Relaxed structures from a DFT study of Se on C's site in C (Fd-3m)

They can include metastable forms and reference structures, such as a clean host or a free molecule. Learned potentials proposed many of the starting structures, and made any amorphous part.

A periodic cell (C255Se), relaxed in DD-r2SCAN (17.3% exact exchange):
256
Lattice="-7.0916 7.0916 7.0916 7.0916 -7.0916 7.0916 7.0916 7.0916 -7.0916" pbc="T T T"
C 6.202 6.2 -6.198
C 7.086 5.321 -5.318
C 5.318 7.09 -5.315
C 6.204 4.431 -4.43
C 4.434 6.205 -4.429
C 3.551 3.547 -3.542
C 7.09 3.546 -3.546
C 5.32 5.319 -3.544
C 3.552 7.099 -3.545
C 2.67 2.665 -2.653
C 6.205 2.66 -2.659
C 4.437 4.434 -2.657
C 7.978 4.432 -2.663
C 2.674 6.22 -2.659
C 6.206 6.205 -2.659
C 4.434 7.982 -2.662
C 3.551 1.776 -1.771
C 7.09 1.772 -1.773
C 5.321 3.546 -1.772
C 8.87 3.538 -1.78
C 1.8 3.56 -1.758
C 3.554 5.325 -1.771
C 7.092 5.317 -1.773
C 1.778 7.099 -1.775
C 5.32 7.093 -1.774
C 3.543 8.868 -1.779
C 2.667 0.892 -0.882
C 6.204 0.888 -0.887
C 4.437 2.661 -0.884
C 7.978 2.656 -0.887
C 2.675 4.44 -0.878
C 6.206 4.431 -0.887
C 0.894 6.217 -0.882
C 4.435 6.207 -0.888
C 2.655 7.984 -0.894
C 9.712 0.864 -0.848
C 0.935 2.664 -0.838
C 0.001 -0.002 0.005
C 3.547 0.008 -0.005
C 7.086 0 0.002
C 10.627 -0.017 0.022
C 1.799 1.777 0.026
C 5.32 1.774 0
C 8.849 1.765 0.015
C 3.554 3.547 0.007
C 7.093 3.545 -0.001
C 0.016 3.555 0.022
C 1.779 5.323 0.005
C 5.319 5.316 -0.002
C -0.002 7.096 0.002
C 3.543 7.092 -0.007
C 1.746 8.869 -0.026
C 2.611 9.756 0.837
C 2.654 -0.874 0.878
C 6.202 -0.88 0.882
C 9.746 -0.895 0.899
C 0.89 0.889 0.893
C 4.434 0.89 0.887
C 7.968 0.886 0.896
C 11.522 0.881 0.893
C -0.882 2.66 0.893
C 2.674 2.659 0.902
C 6.206 2.659 0.887
C 9.751 2.656 0.886
C 0.894 4.436 0.899
C 4.435 4.43 0.889
C 7.979 4.431 0.885
C -0.888 6.214 0.896
C 2.66 6.206 0.888
C 6.2 6.199 0.88
C 0.879 7.98 0.882
C 4.423 7.984 0.868
C 0.873 11.528 0.878
C 3.493 8.884 1.693
C 3.536 -1.752 1.756
C 7.093 -1.768 1.771
C 10.639 -1.779 1.781
C 1.77 0.004 1.774
C 5.318 0.004 1.771
C 8.862 0 1.778
C 0.001 1.773 1.777
C 3.552 1.774 1.78
C 7.087 1.772 1.777
C 10.637 1.772 1.774
C -1.773 3.546 1.774
C 1.778 3.544 1.781
C 5.32 3.544 1.775
C 8.865 3.545 1.771
C -0.002 5.321 1.778
C 3.543 5.311 1.774
C 7.09 5.317 1.774
C -1.774 7.095 1.777
C 1.767 7.089 1.771
C 5.308 7.083 1.765
C -0.005 8.865 1.771
C -1.775 10.63 1.78
C 1.75 10.646 1.756
C 2.621 -2.622 2.637
C 9.758 -2.656 2.665
C 6.208 -2.645 2.655
C 0.877 -0.878 2.66
C 4.43 -0.88 2.654
C 7.982 -0.88 2.662
C -0.889 0.888 2.661
C 2.66 0.887 2.661
C 6.203 0.888 2.661
C 9.751 0.888 2.66
C 0.886 2.657 2.663
C 4.434 2.657 2.664
C 7.977 2.659 2.658
C -0.889 4.431 2.66
C 2.655 4.424 2.665
C 6.204 4.427 2.66
C 0.879 6.2 2.662
C 4.423 6.186 2.666
C -0.889 7.98 2.661
C 2.644 7.974 2.656
C -2.658 9.748 2.664
C 0.879 9.752 2.654
C 1.757 -1.758 3.539
C 5.324 -1.765 3.54
C -0.005 0.004 3.546
C 3.545 0.001 3.545
C 7.092 0.004 3.546
C -1.775 1.774 3.545
C 1.772 1.77 3.548
C 5.317 1.772 3.547
C 8.863 1.774 3.544
C -0.008 3.538 3.547
C 3.543 3.539 3.55
C 7.089 3.544 3.544
C -1.776 5.319 3.544
C 5.314 5.307 3.55
C -3.545 7.093 3.544
C -0.005 7.09 3.546
C -1.773 8.866 3.547
C 1.764 8.858 3.54
C 7.171 -3.494 3.566
C 8.89 -1.747 3.551
C 1.746 5.292 3.551
C 3.493 7.011 3.566
C 4.449 -2.663 4.415
C 8.026 -2.612 4.438
C 2.659 -0.888 4.429
C 6.21 -0.88 4.434
C 0.885 0.885 4.432
C 4.431 0.885 4.433
C 7.977 0.89 4.43
C -0.892 2.657 4.43
C 2.656 2.654 4.434
C 6.2 2.657 4.43
C 9.748 2.661 4.427
C -2.662 4.434 4.427
C 0.87 4.416 4.433
C 4.425 4.42 4.439
C 7.975 4.43 4.429
C -0.891 6.205 4.43
C 2.61 6.156 4.438
C 6.198 6.186 4.441
C -2.658 7.982 4.43
C 0.879 7.972 4.434
C 2.662 9.733 4.415
C 6.47 -4.273 4.592
C 4.272 7.712 4.592
C 3.552 -1.779 5.312
C 7.108 -1.752 5.328
C 1.773 -0.002 5.318
C 5.318 0.001 5.319
C -0.002 1.771 5.317
C 3.544 1.769 5.32
C 7.083 1.774 5.311
C -1.778 3.547 5.313
C 1.766 3.536 5.321
C 5.314 3.539 5.321
C 8.857 3.547 5.309
C -3.548 5.325 5.309
C -0.009 5.313 5.317
C 3.53 5.29 5.333
C 7.09 5.311 5.321
C -5.313 7.092 5.321
C -1.775 7.099 5.311
C 1.75 7.074 5.328
C 7.171 -5.299 5.371
C 5.373 -3.507 5.358
C 5.298 7.011 5.371
C 3.506 8.809 5.358
C 6.208 -6.209 6.22
C 4.449 -4.45 6.202
C 2.666 -2.667 6.198
C 6.226 -2.622 6.243
C 0.888 -0.889 6.204
C 4.435 -0.888 6.205
C -0.888 0.886 6.201
C 2.66 0.884 6.204
C 6.202 0.887 6.204
C -2.667 2.665 6.194
C 0.883 2.656 6.203
C 4.429 2.654 6.208
C 7.962 2.659 6.19
C -4.441 4.44 6.189
C -0.893 4.436 6.197
C 2.65 4.416 6.213
C 6.199 4.424 6.209
C -2.66 6.22 6.19
C 0.873 6.196 6.21
C 4.426 6.155 6.253
C 5.324 -5.325 7.1
C 3.552 -3.553 7.086
C 1.776 -1.777 7.088
C 5.325 -1.758 7.107
C -0.001 0 7.09
C 3.545 -0.002 7.091
C -1.777 1.776 7.08
C 1.775 1.771 7.089
C 5.316 1.77 7.092
C -0.002 3.547 7.085
C 3.543 3.536 7.098
C 7.083 3.544 7.086
C -3.561 3.56 7.064
C -5.324 5.323 7.085
C -1.779 5.344 7.065
C 1.767 5.312 7.096
C 5.313 5.292 7.118
C -2.665 4.48 7.929
C 4.435 -2.66 7.977
C 2.66 -0.889 7.976
C 0.892 0.89 7.972
C 4.432 0.885 7.979
C -0.894 2.668 7.959
C 2.661 2.656 7.98
C 6.201 2.657 7.978
C 0.884 4.43 7.98
C 4.431 4.416 7.994
C -1.793 3.598 8.785
C 3.545 -1.774 8.863
C 1.774 0 8.865
C 0.007 1.782 8.856
C 3.547 1.771 8.866
C 1.779 3.547 8.866
C -2.82 2.819 9.485
C 2.66 -2.661 9.749
C 4.432 -0.886 9.75
C -0.836 0.835 9.7
C 4.431 -4.432 9.75
C 0.892 -0.893 9.755
C 2.663 0.886 9.751
C 0.904 2.668 9.758
C 3.544 -3.545 10.634
C 1.775 -1.776 10.636
C 0.007 -0.009 10.647
C 1.784 1.776 10.641
C -3.586 3.585 10.583
Se -1.931 1.929 10.794
C 2.661 -0.885 11.52
C 0.904 0.893 11.533
C 0.884 -0.885 13.295

A periodic cell (C255Se, charge +2), relaxed in r2SCAN:
256
Lattice="-7.1201 7.1201 7.1201 7.1201 -7.1201 7.1201 7.1201 7.1201 -7.1201" pbc="T T T"
C 6.227 6.228 -6.224
C 7.115 5.342 -5.338
C 5.339 7.119 -5.335
C 6.227 4.45 -4.449
C 4.449 6.23 -4.447
C 3.563 3.561 -3.559
C 7.115 3.561 -3.56
C 5.339 5.34 -3.56
C 3.562 7.123 -3.559
C 2.678 2.673 -2.667
C 9.77 2.67 -2.669
C 4.451 4.45 -2.67
C 8.004 4.452 -2.672
C 2.676 6.237 -2.669
C 6.229 6.23 -2.672
C 4.45 8.011 -2.672
C 3.563 1.78 -1.779
C 7.115 1.78 -1.779
C 1.795 3.566 -1.773
C 5.339 3.557 -1.783
C 8.891 3.563 -1.777
C 3.563 5.342 -1.781
C 7.118 5.338 -1.783
C 1.781 7.124 -1.781
C 5.339 7.119 -1.784
C 3.558 8.9 -1.784
C 10.634 1.776 -1.734
C 2.674 0.892 -0.887
C 6.227 0.89 -0.889
C 9.759 0.883 -0.86
C 0.919 2.677 -0.86
C 4.451 2.67 -0.889
C 8.004 2.668 -0.887
C 6.229 4.443 -0.897
C 2.677 4.454 -0.885
C 0.893 6.238 -0.885
C 4.451 6.228 -0.895
C 2.667 8.012 -0.895
C 0.002 -0.003 0.008
C 3.56 0.003 -0.001
C 7.115 0.001 0.002
C 10.673 -0.007 0.016
C 1.793 1.781 0.015
C 5.339 1.78 0
C 8.885 1.779 0.015
C 0.005 3.566 0.016
C 3.563 3.559 0.002
C 7.118 3.556 -0.001
C 1.781 5.342 0.002
C 5.34 5.326 -0.014
C -0.002 7.124 0.002
C 3.556 7.117 -0.007
C 1.765 8.901 -0.014
C 2.665 -0.882 0.886
C 6.227 -0.885 0.888
C 9.785 -0.894 0.899
C 0.891 0.892 0.896
C 4.449 0.892 0.89
C 8.002 0.89 0.898
C 11.566 0.887 0.899
C -0.888 2.673 0.899
C 2.676 2.67 0.898
C 6.229 2.668 0.89
C 9.787 2.668 0.896
C 4.451 4.445 0.888
C 8.013 4.442 0.886
C 0.893 4.454 0.899
C -0.891 6.237 0.898
C 2.669 6.23 0.89
C 6.236 6.2 0.861
C 0.883 8.012 0.888
C 4.449 8.01 0.871
C 2.639 9.797 0.861
C 0.881 11.574 0.886
C 5.343 7.074 1.735
C 3.513 8.904 1.735
C 3.552 -1.764 1.774
C 7.122 -1.773 1.777
C 10.68 -1.782 1.784
C 1.777 0.003 1.782
C 5.339 0.004 1.78
C 8.897 0.001 1.784
C 0 1.78 1.785
C 3.562 1.78 1.783
C 7.116 1.779 1.783
C 10.678 1.78 1.785
C -1.781 3.561 1.785
C 1.781 3.559 1.784
C 5.339 3.556 1.78
C 8.901 3.556 1.782
C -0.002 5.342 1.784
C 3.556 5.332 1.777
C 7.125 5.324 1.774
C -1.781 7.123 1.783
C 1.771 7.117 1.777
C -0.005 8.9 1.78
C -1.782 10.677 1.783
C 1.763 10.687 1.774
C 6.229 -2.651 2.67
C 9.794 -2.668 2.673
C 2.639 -2.64 2.663
C 0.882 -0.883 2.67
C 4.446 -0.881 2.668
C 8.011 -0.885 2.673
C -0.892 0.891 2.672
C 2.669 0.892 2.671
C 6.228 0.892 2.672
C 9.789 0.89 2.673
C -2.67 2.669 2.672
C 0.889 2.67 2.673
C 4.45 2.668 2.672
C 8.009 2.668 2.671
C 2.667 4.445 2.673
C 6.232 4.441 2.668
C -0.891 4.45 2.673
C -2.669 6.23 2.671
C 0.884 6.228 2.673
C 4.449 6.211 2.67
C -0.893 8.011 2.672
C 2.65 8.01 2.67
C -2.669 9.789 2.672
C 0.88 9.793 2.668
C 3.513 -3.515 3.557
C 7.164 -3.515 3.564
C 1.765 -1.766 3.56
C 5.339 -1.766 3.56
C 8.913 -1.766 3.561
C -0.004 0.003 3.56
C 3.558 0.004 3.56
C 7.12 0.004 3.561
C -1.781 1.78 3.56
C 1.779 1.78 3.56
C 5.339 1.78 3.56
C 8.899 1.78 3.56
C -3.558 3.557 3.56
C -0.004 3.557 3.561
C 3.558 3.556 3.561
C 7.12 3.556 3.56
C -1.781 5.34 3.56
C 1.765 5.326 3.561
C 5.339 5.326 3.56
C -3.557 7.119 3.56
C -0.005 7.119 3.561
C 3.513 7.074 3.564
C -1.781 8.9 3.56
C 1.765 8.9 3.56
C 2.667 -0.885 4.448
C 0.889 0.89 4.448
C 4.45 0.892 4.449
C -0.892 2.669 4.448
C 6.228 2.668 4.449
C 9.789 2.67 4.448
C 8.011 4.445 4.448
C -2.671 4.45 4.448
C -4.446 6.228 4.448
C -2.669 8.011 4.449
C -0.893 9.789 4.449
C 4.449 -2.651 4.451
C 8.039 -2.64 4.457
C 6.232 -0.881 4.453
C 8.009 0.892 4.45
C 2.669 2.668 4.45
C 0.882 4.443 4.451
C 4.446 4.441 4.453
C -0.893 6.23 4.45
C 2.639 6.2 4.457
C 6.229 6.211 4.451
C 0.88 8.007 4.453
C 6.365 -4.314 4.587
C 4.313 7.874 4.587
C 3.556 -1.773 5.344
C 7.125 -1.764 5.347
C 1.781 0.001 5.337
C 5.339 0.004 5.341
C 0 1.78 5.336
C 3.562 1.779 5.337
C 7.116 1.78 5.337
C -1.781 3.561 5.336
C 1.777 3.556 5.339
C 5.339 3.556 5.341
C 8.897 3.559 5.337
C -3.56 5.342 5.337
C -0.005 5.338 5.339
C 3.552 5.324 5.347
C 7.122 5.332 5.344
C -5.334 7.117 5.344
C -1.782 7.123 5.337
C 1.763 7.113 5.347
C 7.165 -5.337 5.386
C 5.342 -3.515 5.386
C 5.335 7.074 5.386
C 6.229 -6.23 6.25
C 4.449 -4.45 6.25
C 2.669 -2.67 6.23
C 0.893 -0.894 6.222
C 4.451 -0.885 6.233
C -0.888 0.887 6.221
C 2.676 0.89 6.223
C 6.229 0.892 6.231
C -2.674 2.673 6.221
C 0.891 2.668 6.225
C 4.449 2.668 6.231
C 8.002 2.67 6.223
C 2.665 4.442 6.235
C 6.227 4.445 6.233
C -4.455 4.454 6.222
C -0.893 4.452 6.225
C -6.231 6.23 6.23
C -2.671 6.237 6.223
C 0.881 6.226 6.235
C 6.236 -2.64 6.26
C 4.442 6.2 6.26
C 5.339 -5.34 7.134
C 3.556 -3.557 7.128
C 1.781 -1.782 7.119
C 5.34 -1.766 7.135
C 0.005 -0.007 7.105
C 3.563 0.001 7.119
C -1.781 1.78 7.107
C 1.793 1.779 7.106
C 5.339 1.78 7.12
C -3.568 3.566 7.105
C 0.002 3.563 7.113
C 3.56 3.556 7.122
C 7.115 3.559 7.119
C -5.343 5.342 7.119
C 1.777 5.338 7.122
C 5.338 5.326 7.135
C -1.782 5.354 7.106
C 4.451 -2.668 8.016
C 2.677 -0.894 8.006
C 0.919 0.883 7.981
C 4.451 0.89 8.01
C -0.891 2.67 7.991
C 2.674 2.668 8.008
C 6.227 2.67 8.01
C 0.889 4.45 8.011
C 4.449 4.443 8.018
C -2.678 4.48 7.981
C 3.563 -1.782 8.902
C 1.795 -0.007 8.894
C 0.044 1.776 8.855
C 3.563 1.78 8.9
C -1.785 3.605 8.855
C 1.787 3.563 8.897
C -0.755 0.754 9.655
C -2.807 2.806 9.654
C 2.676 -2.677 9.79
C 0.919 -0.92 9.784
C 2.678 0.887 9.788
C 0.908 2.67 9.79
C 1.793 -1.794 10.68
C 0.044 -0.046 10.677
Se -1.781 1.78 10.681
C 1.793 1.78 10.681
C 0.908 0.89 11.571

A periodic cell (C255Se, charge +1, net moment 1 μB), relaxed in r2SCAN:
256
Lattice="-7.1201 7.1201 7.1201 7.1201 -7.1201 7.1201 7.1201 7.1201 -7.1201" pbc="T T T"
C 7.118 5.342 -5.341
C 5.339 7.12 -5.338
C 6.228 4.45 -4.451
C 4.451 6.231 -4.448
C 3.564 3.562 -3.56
C 5.34 5.34 -3.561
C 3.565 7.126 -3.559
C 2.677 2.675 -2.668
C 9.77 2.667 -2.665
C 8.006 4.45 -2.673
C 4.452 4.45 -2.672
C 2.681 6.242 -2.67
C 6.23 6.229 -2.674
C 4.452 8.012 -2.672
C 3.562 1.781 -1.78
C 7.114 1.778 -1.779
C 1.799 3.572 -1.772
C 5.34 3.555 -1.785
C 8.892 3.561 -1.778
C 3.565 5.344 -1.782
C 7.12 5.336 -1.787
C 1.784 7.127 -1.78
C 5.341 7.119 -1.785
C 3.56 8.902 -1.783
C 10.613 1.768 -1.73
C 2.671 0.893 -0.889
C 6.225 0.889 -0.889
C 0.924 2.684 -0.855
C 4.451 2.669 -0.891
C 8.002 2.666 -0.887
C 6.229 4.438 -0.902
C 2.68 4.457 -0.886
C 0.896 6.243 -0.884
C 4.453 6.227 -0.897
C 2.67 8.013 -0.894
C 9.748 0.884 -0.849
C 3.559 0.002 -0.001
C 7.112 0 0.004
C 10.667 -0.008 0.019
C 1.794 1.784 0.015
C 5.338 1.779 0
C 8.878 1.777 0.021
C 0.007 3.572 0.019
C 3.564 3.559 0.002
C 7.118 3.554 -0.004
C 1.783 5.345 0.003
C 5.342 5.319 -0.021
C 0 7.127 0.004
C 3.558 7.118 -0.007
C 1.772 8.902 -0.007
C 6.235 6.19 0.849
C 2.666 -0.886 0.887
C 6.226 -0.886 0.89
C 9.783 -0.894 0.901
C 13.346 -0.89 0.892
C 0.89 0.893 0.892
C 4.449 0.891 0.89
C 7.997 0.89 0.902
C 11.565 0.888 0.898
C -0.889 2.675 0.898
C 2.678 2.67 0.898
C 6.228 2.667 0.89
C 9.786 2.668 0.896
C 4.452 4.444 0.887
C 8.014 4.44 0.884
C 0.894 4.457 0.901
C -0.891 6.242 0.902
C 2.67 6.231 0.891
C 0.886 8.013 0.89
C 4.453 8.005 0.871
C 2.653 9.791 0.874
C 0.885 11.573 0.887
C 5.352 7.07 1.714
C 3.557 -1.772 1.778
C 7.122 -1.772 1.779
C 10.68 -1.782 1.784
C 1.778 0.002 1.78
C 5.338 0.003 1.781
C 8.896 0.002 1.786
C 0 1.781 1.783
C 3.563 1.78 1.784
C 7.114 1.779 1.785
C 10.678 1.78 1.784
C -1.781 3.562 1.784
C 1.781 3.559 1.784
C 5.339 3.556 1.779
C 8.901 3.556 1.781
C -0.003 5.344 1.786
C 3.557 5.334 1.778
C 7.127 5.321 1.768
C -1.78 7.126 1.785
C 1.772 7.118 1.779
C -0.004 8.902 1.781
C 3.535 8.897 1.756
C -1.781 10.677 1.784
C 1.772 10.683 1.778
C 2.653 -2.654 2.669
C 6.235 -2.65 2.674
C 9.796 -2.666 2.673
C 0.886 -0.886 2.669
C 4.448 -0.883 2.669
C 8.013 -0.883 2.674
C -0.891 0.89 2.671
C 2.669 0.891 2.669
C 6.227 0.892 2.673
C 9.789 0.892 2.673
C -2.669 2.669 2.672
C 0.889 2.669 2.672
C 4.451 2.668 2.672
C 8.009 2.669 2.671
C 2.666 4.444 2.673
C 6.231 4.442 2.666
C -0.892 4.45 2.673
C -2.669 6.231 2.671
C 0.882 6.227 2.674
C 4.447 6.213 2.668
C -0.893 8.012 2.673
C 2.65 8.005 2.674
C -2.669 9.789 2.672
C 0.883 9.791 2.669
C 3.535 -3.536 3.564
C 7.17 -3.494 3.572
C 1.772 -1.773 3.559
C 5.341 -1.767 3.562
C 8.92 -1.759 3.563
C -0.002 0.001 3.558
C 3.56 0.003 3.559
C 7.121 0.006 3.562
C -1.78 1.779 3.56
C 1.779 1.779 3.559
C 5.34 1.781 3.561
C 8.899 1.782 3.561
C -3.557 3.557 3.56
C -0.006 3.555 3.561
C 3.558 3.556 3.56
C 7.12 3.558 3.56
C -1.782 5.34 3.561
C 1.758 5.319 3.563
C 5.335 5.33 3.556
C -3.558 7.12 3.56
C -0.006 7.119 3.562
C 3.493 7.07 3.572
C -1.781 8.9 3.561
C 1.766 8.898 3.562
C -0.004 10.68 3.559
C 2.67 -0.886 4.447
C 0.891 0.889 4.446
C 4.452 0.892 4.448
C -0.893 2.667 4.448
C 2.669 2.667 4.448
C 6.229 2.67 4.45
C 9.789 2.671 4.449
C 8.01 4.448 4.447
C -2.671 4.45 4.449
C 6.218 6.224 4.439
C -2.67 8.01 4.45
C -0.893 9.788 4.448
C 4.453 -2.65 4.455
C 8.05 -2.628 4.456
C 6.234 -0.879 4.455
C 8.011 0.894 4.451
C 0.877 4.438 4.45
C 4.445 4.442 4.452
C -0.895 6.229 4.451
C 2.628 6.189 4.456
C 0.878 8.006 4.455
C 6.381 -4.236 4.602
C 4.236 7.859 4.602
C 3.558 -1.772 5.342
C 1.784 0 5.333
C 5.341 0.006 5.341
C 0.001 1.778 5.335
C 3.565 1.779 5.335
C 7.119 1.782 5.339
C -1.782 3.56 5.337
C 1.776 3.554 5.338
C 5.339 3.558 5.34
C 8.898 3.561 5.339
C -3.561 5.342 5.338
C -0.008 5.336 5.34
C 3.547 5.321 5.348
C 7.116 5.341 5.337
C -1.783 7.121 5.339
C 7.162 -5.306 5.383
C 5.352 -3.494 5.39
C 7.13 -1.757 5.351
C 1.756 7.109 5.351
C 5.305 7.077 5.383
C 6.218 -6.219 6.237
C 4.447 -4.447 6.247
C 2.67 -2.671 6.229
C 0.896 -0.896 6.218
C 4.453 -0.883 6.233
C -0.886 0.886 6.219
C 2.681 0.89 6.218
C 6.23 0.894 6.231
C -2.672 2.671 6.224
C 0.892 2.666 6.223
C 4.451 2.669 6.23
C 8.006 2.672 6.226
C -0.894 4.45 6.227
C 2.663 4.44 6.234
C 6.226 4.448 6.231
C -4.454 4.453 6.226
C -2.672 6.234 6.226
C 0.877 6.224 6.236
C 6.235 -2.628 6.271
C 4.435 6.196 6.265
C 7.116 -7.117 7.119
C 5.335 -5.336 7.131
C 3.557 -3.557 7.126
C 1.783 -1.783 7.116
C 5.342 -1.759 7.141
C 0.01 -0.011 7.097
C 3.565 0.002 7.116
C -1.779 1.778 7.107
C 1.8 1.777 7.099
C 5.34 1.782 7.12
C -3.563 3.563 7.113
C 0.002 3.561 7.113
C 3.56 3.556 7.122
C 7.118 3.561 7.119
C -5.344 5.343 7.117
C -1.782 5.347 7.113
C 1.775 5.337 7.124
C 5.335 5.325 7.135
C 4.452 -2.666 8.016
C 2.68 -0.894 8.004
C 0.93 0.884 7.969
C 4.452 0.892 8.01
C -0.886 2.667 7.991
C 2.676 2.668 8.007
C 6.228 2.671 8.01
C 0.888 4.45 8.011
C 4.449 4.442 8.018
C -2.671 4.466 7.994
C 0.05 1.768 8.834
C 3.564 -1.782 8.901
C 1.799 -0.008 8.888
C 3.564 1.78 8.899
C -1.777 3.584 8.876
C 1.785 3.563 8.898
C -0.739 0.739 9.577
C -2.758 2.757 9.703
C 2.678 -2.678 9.79
C 0.924 -0.924 9.776
C 2.677 0.888 9.786
C 0.906 2.673 9.788
C 0.042 -0.043 10.646
C 1.794 -1.795 10.676
C 1.79 1.784 10.676
Se -1.693 1.692 10.768
C 2.671 -0.89 11.567
C 0.896 0.901 11.559
C 1.778 0.003 12.457
C 0.885 -0.885 13.345
